Relaxed structures: R-3m CuRhO2(01-12) on R-3m CuAlO2(01-12)

2 cells of CuRhO2(01-12) on 2 of CuAlO2(01-12), with [01-1-1] along [2-1-10]; the film is strained by −4.3% and −4.9% in the plane and +5.7% along its normal. The learned potential PET-MAD placed the film on the substrate, for up to three pairs of terminations. DFT then relaxed up to 6 Å on each side of the interface, with the rest of the substrate held and the rest of the film rigid, and the same atoms of each slab alone.

The interface (16 Al, 34 Cu, 68 O and 18 Rh atoms), relaxed in r2SCAN+rVV10:
136
Lattice="5.6686 0 0 0 5.8806 0 0 0 56" pbc="T T F"
O 1.416 2.818 7.163
O 4.25 2.818 7.163
Cu 1.417 1.032 7.652
Cu 4.252 1.032 7.652
Al 2.834 3.791 7.728
Al 5.668 3.791 7.728
O 1.416 5.087 8.073
O 4.251 5.087 8.073
O 2.833 3.541 9.561
O 5.668 3.541 9.561
Cu 0.001 1.752 10.033
Cu 2.835 1.752 10.033
Al 1.416 4.711 10.003
Al 4.25 4.711 10.003
O 0 5.853 10.511
O 2.834 5.853 10.511
O 1.417 4.255 11.859
O 4.251 4.255 11.859
Cu 1.417 2.466 12.369
Cu 4.252 2.466 12.369
Al 0 5.406 12.369
Al 2.834 5.406 12.369
O 1.417 0.677 12.887
O 4.252 0.677 12.887
O 0 4.937 14.208
O 2.834 4.937 14.208
Al 1.417 0.208 14.726
Al 4.252 0.208 14.726
Cu 0 3.148 14.726
Cu 2.834 3.148 14.726
O 0 1.36 15.244
O 2.834 1.36 15.244
O 1.417 5.62 16.566
O 4.252 5.62 16.566
Al 0 0.891 17.084
Al 2.834 0.891 17.084
Cu 1.417 3.832 17.084
Cu 4.252 3.832 17.084
O 1.417 2.043 17.602
O 4.252 2.043 17.602
O 0 0.422 18.923
O 2.834 0.422 18.923
Al 1.417 1.574 19.442
Al 4.252 1.574 19.442
Cu 0 4.515 19.442
Cu 2.834 4.515 19.442
O 2.84 2.728 19.95
O 5.661 2.728 19.958
O 1.419 1.129 21.291
O 4.246 1.113 21.302
Al 2.842 2.277 21.796
Al 5.655 2.27 21.807
Cu 1.413 5.231 21.77
Cu 4.249 5.209 21.815
O 1.429 3.441 22.227
O 4.234 3.424 22.32
O 0.021 1.847 23.675
O 2.802 1.882 23.716
Al 1.392 3.125 24.028
Cu 0.031 0.051 24.148
Cu 2.752 0.099 24.192
Al 4.281 3.058 24.221
O 0.043 4.146 24.543
O 2.759 4.163 24.668
O 4.253 2.589 26.039
O 4.27 5.632 26.185
Rh 3.031 1.151 26.709
Rh 3.118 4.121 26.727
Cu 0.167 2.604 26.936
Cu 0.2 5.618 26.98
O 1.869 2.67 27.464
O 1.913 5.555 27.483
O 3.642 1.199 28.664
O 3.655 4.108 28.691
Cu 5.334 1.177 29.3
Rh 2.471 2.651 29.404
Cu 5.33 4.124 29.357
Rh 2.491 5.589 29.414
O 1.288 1.175 30.108
O 1.301 4.126 30.113
O 3.029 2.651 31.393
O 3.029 5.592 31.393
Rh 1.837 1.184 32.081
Cu 4.672 2.65 32.075
Rh 1.837 4.124 32.081
Cu 4.672 5.59 32.075
O 0.643 2.656 32.768
O 0.643 5.597 32.768
O 2.276 1.181 34.078
O 2.276 4.122 34.078
Cu 3.92 1.179 34.761
Rh 1.084 2.654 34.766
Cu 3.92 4.12 34.761
Rh 1.084 5.594 34.766
O 5.559 1.186 35.453
O 5.559 4.127 35.453
O 1.524 2.651 36.763
O 1.524 5.592 36.763
Cu 3.167 2.65 37.446
Cu 3.167 5.59 37.446
Rh 0.331 1.184 37.451
Rh 0.331 4.124 37.451
O 4.807 2.656 38.138
O 4.807 5.597 38.138
O 0.771 1.181 39.449
O 0.771 4.122 39.449
Cu 2.414 1.179 40.131
Rh 5.247 2.654 40.136
Cu 2.414 4.12 40.131
Rh 5.247 5.594 40.136
O 4.054 1.186 40.823
O 4.054 4.127 40.823
O 0.018 2.651 42.134
O 0.018 5.592 42.134
Rh 4.495 1.184 42.822
Cu 1.662 2.65 42.816
Rh 4.495 4.124 42.822
Cu 1.662 5.59 42.816
O 3.301 2.656 43.509
O 3.301 5.597 43.509
O 5.021 1.183 44.803
O 5.021 4.123 44.803
Rh 3.838 2.652 45.499
Rh 3.838 5.593 45.499
Cu 0.978 1.182 45.595
Cu 0.978 4.122 45.595
O 2.67 1.182 46.222
O 2.67 4.122 46.222
O 4.405 2.649 47.445
O 4.405 5.59 47.445
Cu 0.447 2.646 47.998
Cu 0.447 5.587 47.998
Rh 3.165 1.178 48.175
Rh 3.165 4.119 48.175
O 2.034 2.649 48.832
O 2.034 5.59 48.832

The strained slab of R-3m CuRhO2(01-12) alone (18 Cu, 36 O and 18 Rh atoms), relaxed in r2SCAN+rVV10:
72
Lattice="5.6686 0 0 0 5.8806 0 0 0 35.84" pbc="T T F"
O 4.257 2.653 6.58
O 4.257 5.594 6.58
Rh 3.123 1.183 7.208
Rh 3.123 4.123 7.208
Cu 0.19 2.653 7.37
Cu 0.19 5.594 7.37
O 1.888 2.653 7.935
O 1.888 5.594 7.935
O 3.635 1.183 9.151
O 3.635 4.123 9.151
Cu 5.336 1.183 9.757
Cu 5.336 4.123 9.757
Rh 2.465 2.653 9.873
Rh 2.465 5.593 9.873
O 1.282 1.183 10.573
O 1.282 4.123 10.573
O 3.009 2.651 11.861
O 3.009 5.591 11.861
Rh 1.817 1.183 12.549
Cu 4.652 2.649 12.544
Rh 1.817 4.123 12.549
Cu 4.652 5.589 12.544
O 0.623 2.656 13.236
O 0.623 5.596 13.236
O 2.256 1.181 14.547
O 2.256 4.121 14.547
Cu 3.899 1.179 15.229
Rh 1.064 2.653 15.234
Cu 3.899 4.119 15.229
Rh 1.064 5.594 15.234
O 5.539 1.186 15.921
O 5.539 4.126 15.921
O 1.504 2.651 17.232
O 1.504 5.591 17.232
Rh 0.311 1.183 17.92
Cu 3.147 2.649 17.914
Rh 0.311 4.123 17.92
Cu 3.147 5.589 17.914
O 4.787 2.656 18.607
O 4.787 5.596 18.607
O 0.751 1.181 19.917
O 0.751 4.121 19.917
Cu 2.394 1.179 20.6
Rh 5.227 2.653 20.605
Cu 2.394 4.119 20.6
Rh 5.227 5.594 20.605
O 4.034 1.186 21.292
O 4.034 4.126 21.292
O 5.667 2.651 22.602
O 5.667 5.591 22.602
Rh 4.475 1.183 23.29
Cu 1.642 2.649 23.285
Rh 4.475 4.123 23.29
Cu 1.642 5.589 23.285
O 3.281 2.656 23.977
O 3.281 5.596 23.977
O 5.001 1.182 25.272
O 5.001 4.122 25.272
Rh 3.818 2.652 25.968
Rh 3.818 5.592 25.968
Cu 0.958 1.181 26.063
Cu 0.958 4.122 26.063
O 2.65 1.181 26.69
O 2.65 4.122 26.69
O 4.385 2.649 27.914
O 4.385 5.589 27.914
Cu 0.427 2.646 28.467
Cu 0.427 5.586 28.467
Rh 3.145 1.178 28.643
Rh 3.145 4.118 28.643
O 2.014 2.649 29.301
O 2.014 5.589 29.301
